Relaxed structures: Pa-3 FeS2(100) on I4/mmm SrO2(001)

2 cells of FeS2(100) on 5 of SrO2(001), with [01-1] along [120]; the film is strained by +3.6% and +3.6% in the plane and −0.9% along its normal. The learned potential PET-MAD placed the film on the substrate, for up to three pairs of terminations. DFT then relaxed up to 6 Å on each side of the interface, with the rest of the substrate held and the rest of the film rigid, and the same atoms of each slab alone.

The interface (36 Fe, 60 O, 72 S and 30 Sr atoms), relaxed in r2SCAN+rVV10:
198
Lattice="3.5317 7.0633 0 -7.0633 3.5317 0 0 0 57.6" pbc="T T F"
O -3.536 3.525 7.25
O -0.004 3.525 7.25
O -3.536 7.056 7.25
O -0.004 7.056 7.25
O 3.528 7.056 7.25
Sr -1.77 1.759 8.048
Sr -5.301 5.291 8.048
Sr -1.77 5.291 8.048
Sr 1.762 5.291 8.048
Sr -1.77 8.822 8.048
O -3.535 3.525 8.758
O -0.003 3.525 8.758
O -3.535 7.057 8.758
O -0.003 7.057 8.758
O 3.528 7.057 8.758
O -1.775 1.771 10.602
O -5.307 5.303 10.602
O -1.775 5.303 10.602
O 1.756 5.303 10.602
O -1.775 8.835 10.602
Sr -3.536 3.532 11.353
Sr -0.005 3.532 11.353
Sr -3.536 7.064 11.353
Sr -0.005 7.064 11.353
Sr 3.527 7.064 11.353
O -1.766 1.766 12.093
O -5.298 5.298 12.093
O -1.766 5.298 12.093
O 1.766 5.298 12.093
O -1.766 8.829 12.093
O 0 0 13.915
O -3.532 3.532 13.915
O 0 3.532 13.915
O -3.532 7.063 13.915
O 0 7.063 13.915
Sr -1.766 1.766 14.664
Sr -5.298 5.298 14.664
Sr -1.766 5.298 14.664
Sr 1.766 5.298 14.664
Sr -1.766 8.829 14.664
O 0 0 15.413
O -3.532 3.532 15.413
O 0 3.532 15.413
O -3.532 7.063 15.413
O 0 7.063 15.413
O -1.766 1.766 17.235
O -5.298 5.298 17.235
O -1.766 5.298 17.235
O 1.766 5.298 17.235
O -1.766 8.829 17.235
Sr 0 0 17.984
Sr -3.532 3.532 17.984
Sr 0 3.532 17.984
Sr -3.532 7.063 17.984
Sr 0 7.063 17.984
O -1.766 1.766 18.733
O -5.298 5.298 18.733
O -1.766 5.298 18.733
O 1.766 5.298 18.733
O -1.766 8.829 18.733
O 0 0 20.555
O -3.532 3.532 20.555
O 0 3.532 20.555
O -3.532 7.063 20.555
O 0 7.063 20.555
Sr -1.764 1.773 21.306
Sr -5.29 5.306 21.308
Sr -1.767 5.289 21.31
Sr 1.777 5.29 21.311
Sr -1.764 8.826 21.304
O 0.011 3.536 22.046
O -7.036 3.553 22.036
O -3.54 3.553 22.044
O -3.523 7.037 22.045
O -0.01 7.033 22.035
O -1.81 1.738 23.795
O 1.833 5.331 23.837
O -1.784 8.811 23.818
O -5.299 5.339 23.966
O -1.762 5.255 23.955
Sr -7.046 3.549 24.529
Sr 0.015 7.056 24.508
Sr -3.534 3.515 24.632
Sr 0.015 3.54 24.66
Sr -3.503 7.065 24.674
O -1.734 1.768 25.294
O 1.774 5.317 25.335
O -1.727 8.825 25.311
O -5.271 5.27 25.473
O -1.731 5.308 25.461
S -1.063 2.319 27.937
S -4.137 2.747 27.897
S 1.115 4.492 27.918
S -2.857 7.58 27.878
Fe 2.844 5.731 28.536
Fe -0.722 7.646 28.541
Fe 1.044 2.341 28.553
Fe -2.43 3.978 28.56
S -5.888 3.588 28.951
S -0.592 5.356 28.984
S -3.706 5.883 28.974
S 1.585 7.642 28.968
S 0.328 2.701 30.534
S -2.801 3.25 30.533
S 2.498 5.017 30.526
S -1.446 8.005 30.524
Fe -1.52 1.406 31.126
Fe -5.05 3.177 31.117
Fe 0.245 4.948 31.127
Fe -3.283 6.711 31.12
S -1.998 4.873 31.74
S -5.123 5.42 31.736
S 3.3 6.638 31.732
S 0.173 7.185 31.736
S -1.122 2.215 33.197
S -4.252 2.773 33.193
S 1.045 4.539 33.193
S -2.888 7.512 33.197
Fe 1.123 2.295 33.801
Fe -2.406 4.059 33.799
Fe 2.892 5.825 33.799
Fe -0.643 7.593 33.801
S -5.858 3.583 34.403
S -0.561 5.349 34.403
S -3.693 5.905 34.406
S 1.604 7.671 34.406
S 0.324 2.7 35.866
S -2.811 3.257 35.864
S 2.487 5.023 35.864
S -1.442 7.998 35.866
Fe -1.525 1.411 36.472
Fe -5.055 3.179 36.469
Fe 0.242 4.945 36.469
Fe -3.291 6.708 36.472
S -2.006 4.863 37.073
S -5.136 5.421 37.076
S 3.292 6.629 37.073
S 0.161 7.187 37.076
S -1.122 2.215 38.536
S -4.252 2.773 38.532
S 1.045 4.539 38.532
S -2.888 7.512 38.536
Fe 1.123 2.295 39.14
Fe -2.406 4.059 39.139
Fe 2.892 5.825 39.139
Fe -0.643 7.593 39.14
S -5.858 3.583 39.742
S -0.561 5.349 39.742
S -3.693 5.905 39.745
S 1.604 7.671 39.745
S 0.324 2.7 41.205
S -2.811 3.257 41.203
S 2.487 5.023 41.203
S -1.442 7.998 41.205
Fe -1.525 1.411 41.811
Fe -5.055 3.179 41.808
Fe 0.242 4.945 41.808
Fe -3.291 6.708 41.811
S -2.006 4.863 42.412
S -5.136 5.421 42.415
S 3.292 6.629 42.412
S 0.161 7.187 42.415
S -1.122 2.215 43.875
S -4.252 2.773 43.872
S 1.045 4.539 43.872
S -2.888 7.512 43.875
Fe 1.123 2.295 44.479
Fe -2.406 4.059 44.478
Fe 2.892 5.825 44.478
Fe -0.643 7.593 44.479
S -5.858 3.583 45.081
S -0.561 5.349 45.081
S -3.693 5.905 45.085
S 1.604 7.671 45.085
S 0.303 2.701 46.532
S -2.821 3.241 46.53
S 2.477 5.007 46.53
S -1.463 7.999 46.532
Fe -1.532 1.408 47.133
Fe -5.064 3.178 47.132
Fe 0.234 4.944 47.132
Fe -3.297 6.705 47.133
S -2.005 4.868 47.717
S -5.131 5.422 47.717
S 3.293 6.634 47.717
S 0.166 7.188 47.717
S -1.094 2.242 49.284
S -4.213 2.772 49.281
S 1.085 4.538 49.281
S -2.86 7.539 49.284
Fe -2.362 4.151 49.681
Fe -5.848 5.78 49.68
Fe 2.935 5.917 49.681
Fe -0.55 7.546 49.68
S -5.916 3.619 50.356
S -0.619 5.385 50.356
S -3.715 5.84 50.357
S 1.582 7.606 50.357

The strained slab of Pa-3 FeS2(100) alone (36 Fe and 72 S atoms), relaxed in r2SCAN+rVV10:
108
Lattice="3.5317 7.0633 0 -7.0633 3.5317 0 0 0 35.84" pbc="T T F"
S -1.047 2.296 6.67
S -4.14 2.743 6.67
S 1.158 4.509 6.67
S -2.813 7.594 6.67
Fe 1.065 2.348 7.334
Fe -2.419 3.969 7.334
Fe -0.701 7.645 7.334
Fe -4.184 9.266 7.333
S -5.86 3.587 7.752
S -0.562 5.353 7.752
S -3.682 5.886 7.752
S 1.615 7.652 7.752
S 0.345 2.708 9.311
S -2.778 3.249 9.311
S -1.42 8.005 9.311
S -4.544 8.547 9.311
Fe -1.495 1.412 9.904
Fe -5.028 3.182 9.903
Fe 0.269 4.947 9.903
Fe -3.26 6.71 9.904
S -1.975 4.874 10.518
S -5.1 5.422 10.518
S 0.197 7.188 10.518
S -3.741 10.172 10.518
S -1.098 2.217 11.979
S -4.228 2.775 11.975
S 1.069 4.541 11.975
S -2.864 7.514 11.979
Fe 1.148 2.297 12.582
Fe -2.382 4.061 12.581
Fe -0.618 7.595 12.582
Fe -4.148 9.359 12.581
S -5.834 3.585 13.184
S -0.536 5.351 13.184
S -3.669 5.907 13.188
S 1.628 7.673 13.188
S 0.348 2.702 14.648
S -2.786 3.259 14.646
S 2.511 5.025 14.646
S -1.418 8 14.648
Fe -1.501 1.413 15.254
Fe -5.031 3.181 15.25
Fe 0.266 4.947 15.25
Fe -3.267 6.71 15.254
S -1.981 4.865 15.855
S -5.112 5.423 15.858
S 3.316 6.631 15.855
S 0.185 7.189 15.858
S -1.098 2.217 17.318
S -4.228 2.775 17.314
S 1.069 4.541 17.314
S -2.864 7.514 17.318
Fe 1.148 2.297 17.921
Fe -2.382 4.061 17.92
Fe -0.618 7.595 17.921
Fe -4.148 9.359 17.92
S -5.834 3.585 18.523
S -0.536 5.351 18.523
S -3.669 5.907 18.527
S 1.628 7.673 18.527
S 0.348 2.702 19.987
S -2.786 3.259 19.985
S 2.511 5.025 19.985
S -1.418 8 19.987
Fe -1.501 1.413 20.593
Fe -5.031 3.181 20.589
Fe 0.266 4.947 20.589
Fe -3.267 6.71 20.593
S -1.981 4.865 21.194
S -5.112 5.423 21.197
S 3.316 6.631 21.194
S 0.185 7.189 21.197
S -1.098 2.217 22.657
S -4.228 2.775 22.653
S 1.069 4.541 22.653
S -2.864 7.514 22.657
Fe 1.148 2.297 23.261
Fe -2.382 4.061 23.259
Fe -0.618 7.595 23.261
Fe -4.148 9.359 23.259
S -5.834 3.585 23.863
S -0.536 5.351 23.863
S -3.669 5.907 23.866
S 1.628 7.673 23.866
S 0.328 2.704 25.314
S -2.797 3.243 25.311
S 2.501 5.009 25.311
S -1.438 8.001 25.314
Fe -1.507 1.41 25.915
Fe -5.04 3.18 25.914
Fe 0.258 4.946 25.914
Fe -3.273 6.707 25.915
S -1.98 4.87 26.498
S -5.107 5.424 26.498
S 3.317 6.636 26.498
S 0.19 7.19 26.498
S -1.07 2.244 28.066
S -4.189 2.774 28.063
S 1.109 4.54 28.063
S -2.836 7.541 28.066
Fe -2.338 4.153 28.463
Fe -5.824 5.782 28.461
Fe 2.959 5.919 28.463
Fe -0.526 7.548 28.461
S -5.892 3.621 29.137
S -0.595 5.387 29.137
S -3.691 5.842 29.138
S 1.606 7.608 29.138
